Relaxed structures: Fm-3m HfN(100) on P63/mmc BN(0001)

5 cells of HfN(100) on 9 of BN(0001), with [001] along [1-100]; the film is strained by −0.2% and −4.0% in the plane and +0.9% along its normal. The learned potential PET-MAD placed the film on the substrate, for up to three pairs of terminations. DFT then relaxed up to 6 Å on each side of the interface, with the rest of the substrate held and the rest of the film rigid, and the same atoms of each slab alone.

The strained slab of Fm-3m HfN(100) alone (30 Hf and 30 N atoms), relaxed in r2SCAN+rVV10:
60
Lattice="0 4.3341 0 -11.2603 -2.1671 0 0 0 25.6" pbc="T T F"
N -10.293 -1.046 7.031
N -5.788 -1.046 7.031
N -8.041 1.121 7.031
N -3.537 1.121 7.031
N -1.284 3.288 7.031
Hf -8.04 -1.046 7.2
Hf -10.293 1.121 7.2
Hf -5.789 1.121 7.2
Hf -1.284 1.121 7.2
Hf -3.536 3.288 7.2
N -8.041 -1.045 9.338
N -10.293 1.122 9.338
N -5.788 1.122 9.338
N -1.284 1.122 9.338
N -3.537 3.289 9.338
Hf -10.292 -1.045 9.415
Hf -5.789 -1.045 9.415
Hf -8.04 1.122 9.415
Hf -3.536 1.122 9.415
Hf -1.285 3.289 9.415
Hf -8.04 -1.045 11.608
Hf -10.292 1.122 11.608
Hf -5.788 1.122 11.608
Hf -1.284 1.122 11.608
Hf -3.535 3.289 11.608
N -10.292 -1.045 11.707
N -5.788 -1.045 11.707
N -8.04 1.122 11.707
N -3.536 1.122 11.707
N -1.283 3.289 11.707
Hf -10.292 -1.045 13.932
N -8.04 -1.045 13.932
Hf -5.788 -1.045 13.932
N -10.292 1.122 13.932
Hf -8.04 1.122 13.932
N -5.788 1.122 13.932
Hf -3.536 1.122 13.932
N -1.284 1.122 13.932
N -3.536 3.289 13.932
Hf -1.284 3.289 13.932
N -10.29 -1.046 16.21
Hf -8.039 -1.046 16.2
N -5.786 -1.046 16.21
Hf -10.291 1.121 16.2
N -8.038 1.121 16.21
Hf -5.787 1.121 16.2
N -3.534 1.121 16.21
Hf -1.283 1.121 16.2
Hf -3.535 3.288 16.2
N -1.282 3.288 16.21
Hf -10.289 -1.044 18.373
Hf -5.785 -1.044 18.373
Hf -8.037 1.123 18.373
Hf -3.533 1.123 18.373
Hf -1.28 3.29 18.373
N -8.037 -1.045 18.601
N -10.289 1.122 18.601
N -5.785 1.122 18.601
N -1.281 1.122 18.601
N -3.533 3.289 18.601
